Relaxed structures: Fm-3m Pt(100) on Pm-3m TiRu(100)

5 cells of Pt(100) on 4 of TiRu(100), with [031] along [010]; the film is strained by −1.5% and −1.5% in the plane and +2.4% along its normal. The learned potential PET-MAD placed the film on the substrate, for up to three pairs of terminations. DFT then relaxed up to 6 Å on each side of the interface, with the rest of the substrate held and the rest of the film rigid, and the same atoms of each slab alone.

The interface (Pt30Ru16Ti16), relaxed in r2SCAN+rVV10:
62
Lattice="6.1272 0 0 0 6.1272 0 0 0 35.84" pbc="T T F"
Ru 1.532 1.531 6.628
Ru 4.596 1.531 6.628
Ru 1.532 4.595 6.628
Ru 4.596 4.595 6.628
Ti 3.062 3.061 7.858
Ti 6.126 3.061 7.858
Ti 3.062 6.125 7.858
Ti 6.126 6.125 7.858
Ru 1.532 1.531 9.507
Ru 4.595 1.531 9.507
Ru 1.532 4.595 9.507
Ru 4.595 4.595 9.507
Ti 3.062 3.063 10.967
Ti 6.125 3.063 10.967
Ti 3.062 6.126 10.967
Ti 6.125 6.126 10.967
Ru 1.53 1.532 12.506
Ru 4.593 1.532 12.523
Ru 1.53 4.595 12.541
Ru 4.593 4.595 12.506
Ti 3.04 0.015 14.055
Ti 0.018 3.05 14.054
Ti 3.075 3.085 14.054
Ti 6.11 6.107 14.054
Ru 1.528 1.533 15.487
Ru 4.593 4.596 15.487
Ru 4.592 1.533 15.58
Ru 1.528 4.597 15.642
Ti 2.768 0.361 17.221
Ti 0.286 2.71 17.219
Ti 3.417 3.359 17.221
Ti 5.766 5.84 17.22
Pt 1.528 4.598 18.712
Pt 0.328 0.971 19.236
Pt 2.728 2.099 19.236
Pt 5.156 3.398 19.236
Pt 4.027 5.799 19.236
Pt 2.121 0.274 21.251
Pt 4.591 1.536 21.265
Pt 0.934 2.797 21.251
Pt 3.329 4.006 21.251
Pt 5.853 5.193 21.251
Pt 0.301 0.928 23.247
Pt 2.754 2.144 23.247
Pt 5.199 3.373 23.247
Pt 3.983 5.826 23.247
Pt 1.527 4.6 23.272
Pt 2.14 0.31 25.241
Pt 4.591 1.536 25.241
Pt 0.914 2.761 25.241
Pt 3.365 3.987 25.241
Pt 5.816 5.212 25.241
Pt 0.301 0.922 27.248
Pt 2.752 2.147 27.248
Pt 5.203 3.373 27.248
Pt 1.526 4.598 27.248
Pt 3.977 5.824 27.248
Pt 2.137 0.31 29.205
Pt 4.588 1.535 29.205
Pt 0.912 2.761 29.205
Pt 3.363 3.986 29.205
Pt 5.814 5.212 29.205

The strained slab of Fm-3m Pt(100) alone (Pt30), relaxed in r2SCAN+rVV10:
30
Lattice="6.1272 0 0 0 6.1272 0 0 0 23.04" pbc="T T F"
Pt 0.297 0.931 6.573
Pt 2.748 2.155 6.573
Pt 5.199 3.381 6.573
Pt 1.522 4.606 6.573
Pt 3.973 5.832 6.573
Pt 2.136 0.317 8.524
Pt 4.587 1.543 8.524
Pt 0.911 2.768 8.524
Pt 3.361 3.993 8.524
Pt 5.812 5.219 8.524
Pt 0.3 0.929 10.517
Pt 2.751 2.154 10.517
Pt 5.202 3.38 10.517
Pt 1.525 4.605 10.517
Pt 3.976 5.831 10.517
Pt 2.14 0.316 12.52
Pt 4.591 1.541 12.52
Pt 0.914 2.767 12.52
Pt 3.365 3.992 12.52
Pt 5.816 5.217 12.52
Pt 0.301 0.927 14.527
Pt 2.752 2.152 14.527
Pt 5.203 3.378 14.527
Pt 1.526 4.603 14.527
Pt 3.977 5.829 14.527
Pt 2.137 0.315 16.484
Pt 4.588 1.54 16.484
Pt 0.912 2.766 16.484
Pt 3.363 3.991 16.484
Pt 5.814 5.217 16.484
